Relaxed surfaces of Mn5Al8 (I-43m)

Miller indices refer to the conventional cell with roughly a = 9.0 Å. A slab's termination, or an adsorbate's site, needn't be the most stable one. Unless it was free, the lattice is the bulk crystal's, which may come from another functional.

A (110) slab with F added as an adsorbate (64 Al, 1 F and 40 Mn atoms, net moment 0.2 μB), relaxed in r2SCAN with the first 52 atoms held:
105
Lattice="9.0381 0 0 0 12.7818 0 0 0 25.4496" pbc="T T F"
Al 2.802 1.777 5.964
Mn 8.997 2.35 5.973
Mn 4.478 4.041 5.973
Al 7.321 4.613 5.964
Al 7.321 8.168 5.964
Mn 4.478 8.741 5.973
Mn 8.997 10.432 5.973
Al 2.802 11.004 5.964
Al 4.802 0 6.082
Mn 7.452 0 6.081
Al 0.283 6.391 6.082
Mn 2.933 6.391 6.081
Al 6.317 2.212 6.276
Al 1.798 4.179 6.276
Al 1.798 8.603 6.276
Al 6.317 10.57 6.276
Al 0.926 0 6.746
Al 5.445 6.391 6.746
Al 4.274 2.318 8.162
Al 8.793 4.073 8.162
Al 8.793 8.709 8.162
Al 4.274 10.464 8.162
Mn 3.181 0 8.263
Al 8.032 1.415 8.259
Mn 1.562 2.24 8.266
Mn 6.081 4.151 8.266
Al 3.513 4.976 8.259
Mn 7.7 6.391 8.263
Al 3.513 7.806 8.259
Mn 6.081 8.631 8.266
Mn 1.562 10.542 8.266
Al 8.032 11.367 8.259
Mn 5.849 0 8.409
Mn 1.33 6.391 8.409
Al 0.954 0 9.576
Al 5.473 6.391 9.576
Al 6.18 2.211 10.121
Al 1.661 4.18 10.121
Al 1.661 8.602 10.121
Al 6.18 10.57 10.121
Al 2.867 1.793 10.444
Al 7.386 4.598 10.444
Al 7.386 8.184 10.444
Al 2.867 10.989 10.444
Mn 7.475 0 10.503
Mn 9.021 2.266 10.514
Mn 4.502 4.125 10.514
Mn 2.956 6.391 10.503
Mn 4.502 8.657 10.514
Mn 9.021 10.516 10.514
Al 4.828 0 10.748
Al 0.309 6.391 10.748
Al 0.313 0.012 12.209
Al 4.831 6.394 12.2
Mn 4.502 2.263 12.43
Mn 9.023 4.123 12.436
Mn 7.475 6.396 12.449
Mn 9.021 8.661 12.431
Mn 4.505 10.525 12.437
Mn 2.957 -0.001 12.46
Al 7.377 1.781 12.501
Al 2.864 4.606 12.497
Al 2.875 8.191 12.503
Al 7.4 11.005 12.526
Al 1.676 2.218 12.822
Al 6.183 4.18 12.82
Al 6.182 8.611 12.826
Al 1.654 10.576 12.837
Al 5.487 0.002 13.39
Al 0.958 6.392 13.367
Mn 5.85 6.387 14.542
Mn 1.316 12.775 14.582
Al 3.511 1.415 14.694
Mn 6.068 2.265 14.656
Mn 1.566 4.151 14.681
Al 8.035 4.978 14.683
Mn 3.188 6.393 14.668
Al 8.036 7.81 14.688
Mn 1.574 8.619 14.658
Mn 6.082 10.548 14.694
Al 3.522 11.366 14.694
Mn 7.692 0.008 14.778
Al 8.795 2.326 14.753
Al 4.263 4.075 14.764
Al 4.287 8.704 14.798
Al 8.791 10.463 14.832
Al 5.448 0.015 16.221
Al 0.933 6.376 16.184
Al 6.287 4.216 16.647
Al 1.806 10.562 16.638
Al 1.804 2.232 16.676
Al 6.337 8.606 16.716
Mn 2.939 0.006 16.884
Al 0.263 0.079 16.935
Al 7.291 1.851 16.904
Al 4.799 6.424 16.864
Mn 7.466 6.39 16.875
Mn 9.028 8.708 16.948
Mn 4.467 2.373 16.964
Mn 8.989 4.038 16.971
Al 2.816 4.631 16.976
Al 2.781 8.161 16.976
Mn 4.48 10.426 16.985
Al 7.32 10.963 17.001
F 8.302 11.913 18.22

A (110) slab with F added as an adsorbate (64 Al, 1 F and 40 Mn atoms, net moment 0.2 μB), relaxed in r2SCAN with the first 52 atoms held:
105
Lattice="9.0381 0 0 0 12.7818 0 0 0 25.4496" pbc="T T F"
Al 2.802 1.777 5.964
Mn 8.997 2.35 5.973
Mn 4.478 4.041 5.973
Al 7.321 4.613 5.964
Al 7.321 8.168 5.964
Mn 4.478 8.741 5.973
Mn 8.997 10.432 5.973
Al 2.802 11.004 5.964
Al 4.802 0 6.082
Mn 7.452 0 6.081
Al 0.283 6.391 6.082
Mn 2.933 6.391 6.081
Al 6.317 2.212 6.276
Al 1.798 4.179 6.276
Al 1.798 8.603 6.276
Al 6.317 10.57 6.276
Al 0.926 0 6.746
Al 5.445 6.391 6.746
Al 4.274 2.318 8.162
Al 8.793 4.073 8.162
Al 8.793 8.709 8.162
Al 4.274 10.464 8.162
Mn 3.181 0 8.263
Al 8.032 1.415 8.259
Mn 1.562 2.24 8.266
Mn 6.081 4.151 8.266
Al 3.513 4.976 8.259
Mn 7.7 6.391 8.263
Al 3.513 7.806 8.259
Mn 6.081 8.631 8.266
Mn 1.562 10.542 8.266
Al 8.032 11.367 8.259
Mn 5.849 0 8.409
Mn 1.33 6.391 8.409
Al 0.954 0 9.576
Al 5.473 6.391 9.576
Al 6.18 2.211 10.121
Al 1.661 4.18 10.121
Al 1.661 8.602 10.121
Al 6.18 10.57 10.121
Al 2.867 1.793 10.444
Al 7.386 4.598 10.444
Al 7.386 8.184 10.444
Al 2.867 10.989 10.444
Mn 7.475 0 10.503
Mn 9.021 2.266 10.514
Mn 4.502 4.125 10.514
Mn 2.956 6.391 10.503
Mn 4.502 8.657 10.514
Mn 9.021 10.516 10.514
Al 4.828 0 10.748
Al 0.309 6.391 10.748
Al 4.832 6.406 12.207
Al 0.308 12.772 12.197
Mn 2.95 -0.001 12.446
Mn 4.498 2.269 12.425
Mn 9.02 4.116 12.431
Mn 7.479 6.387 12.445
Mn 0.004 8.646 12.418
Mn 4.508 10.517 12.443
Al 7.385 1.784 12.504
Al 2.877 4.59 12.499
Al 2.862 8.187 12.501
Al 7.374 11.001 12.524
Al 1.651 2.205 12.821
Al 6.176 4.183 12.816
Al 1.658 10.571 12.836
Al 6.205 8.61 12.86
Al 5.462 0.011 13.376
Al 0.972 6.372 13.361
Mn 5.86 6.406 14.546
Mn 1.318 12.762 14.544
Al 3.492 1.437 14.678
Mn 6.085 2.264 14.667
Mn 1.572 4.138 14.676
Al 8.028 4.952 14.685
Mn 3.188 6.388 14.674
Al 8.09 7.763 14.655
Mn 1.564 8.634 14.684
Al 3.502 11.359 14.71
Mn 7.676 12.77 14.743
Al 8.798 2.301 14.79
Al 4.285 4.083 14.78
Al 4.245 8.729 14.779
Al 8.779 10.444 14.793
Mn 6.068 10.57 14.754
Al 5.414 0.061 16.126
Al 0.936 6.37 16.191
Al 6.353 8.558 16.5
Al 1.791 2.219 16.688
Al 6.311 4.18 16.69
Al 1.784 10.567 16.705
Al 0.29 0.009 16.878
Mn 2.928 0.012 16.869
Al 4.802 6.404 16.864
Mn 7.467 6.377 16.862
Al 7.314 1.778 16.982
Mn 4.471 2.353 16.965
Mn 8.994 4.03 16.978
Al 2.814 4.614 16.975
Al 2.788 8.155 16.988
Mn 9.007 8.704 16.965
Mn 4.501 10.451 17.084
Al 7.347 10.974 17.084
F 6.229 11.022 18.432

A (110) slab (64 Al and 40 Mn atoms), relaxed in r2SCAN with the first 52 atoms held:
104
Lattice="9.0381 0 0 0 12.7818 0 0 0 25.4496" pbc="T T F"
Al 2.802 1.777 5.964
Mn 8.997 2.35 5.973
Mn 4.478 4.041 5.973
Al 7.321 4.613 5.964
Al 7.321 8.168 5.964
Mn 4.478 8.741 5.973
Mn 8.997 10.432 5.973
Al 2.802 11.004 5.964
Al 4.802 0 6.082
Mn 7.452 0 6.081
Al 0.283 6.391 6.082
Mn 2.933 6.391 6.081
Al 6.317 2.212 6.276
Al 1.798 4.179 6.276
Al 1.798 8.603 6.276
Al 6.317 10.57 6.276
Al 0.926 0 6.746
Al 5.445 6.391 6.746
Al 4.274 2.318 8.162
Al 8.793 4.073 8.162
Al 8.793 8.709 8.162
Al 4.274 10.464 8.162
Mn 3.181 0 8.263
Al 8.032 1.415 8.259
Mn 1.562 2.24 8.266
Mn 6.081 4.151 8.266
Al 3.513 4.976 8.259
Mn 7.7 6.391 8.263
Al 3.513 7.806 8.259
Mn 6.081 8.631 8.266
Mn 1.562 10.542 8.266
Al 8.032 11.367 8.259
Mn 5.849 0 8.409
Mn 1.33 6.391 8.409
Al 0.954 0 9.576
Al 5.473 6.391 9.576
Al 6.18 2.211 10.121
Al 1.661 4.18 10.121
Al 1.661 8.602 10.121
Al 6.18 10.57 10.121
Al 2.867 1.793 10.444
Al 7.386 4.598 10.444
Al 7.386 8.184 10.444
Al 2.867 10.989 10.444
Mn 7.475 0 10.503
Mn 9.021 2.266 10.514
Mn 4.502 4.125 10.514
Mn 2.956 6.391 10.503
Mn 4.502 8.657 10.514
Mn 9.021 10.516 10.514
Al 4.828 0 10.748
Al 0.309 6.391 10.748
Al 0.309 0 12.202
Al 4.829 6.391 12.202
Mn 2.956 0 12.45
Mn 4.502 2.265 12.435
Mn 9.022 4.126 12.434
Mn 7.476 6.391 12.45
Mn 9.023 8.656 12.435
Mn 4.502 10.516 12.436
Al 7.386 1.791 12.505
Al 2.865 4.6 12.504
Al 2.869 8.184 12.507
Al 7.386 10.989 12.506
Al 1.662 2.211 12.831
Al 6.182 4.18 12.828
Al 6.179 8.602 12.828
Al 1.66 10.571 12.828
Al 5.473 -0.001 13.376
Al 0.953 6.392 13.376
Mn 1.329 0.003 14.542
Mn 5.847 6.388 14.541
Mn 7.7 0.001 14.686
Al 3.516 1.411 14.69
Mn 6.081 2.241 14.68
Mn 1.562 4.152 14.682
Al 8.033 4.978 14.691
Mn 3.181 6.39 14.684
Al 8.031 7.809 14.692
Mn 1.565 8.634 14.683
Mn 6.083 10.541 14.687
Al 3.51 11.363 14.694
Al 8.791 2.32 14.787
Al 4.269 4.067 14.78
Al 4.276 8.706 14.795
Al 8.794 10.464 14.784
Al 0.927 6.392 16.204
Al 5.446 12.778 16.209
Al 1.803 2.218 16.668
Al 6.305 4.188 16.67
Al 6.324 8.607 16.688
Al 1.787 10.577 16.681
Al 0.283 0.016 16.867
Mn 2.935 0.003 16.876
Al 4.799 6.409 16.865
Mn 7.457 6.39 16.874
Al 7.312 1.787 16.984
Mn 4.48 2.35 16.973
Mn 8.994 4.04 16.976
Al 2.81 4.616 16.979
Al 2.793 8.173 16.992
Mn 9.002 8.74 16.979
Mn 4.475 10.429 16.979
Al 7.333 11.004 16.984
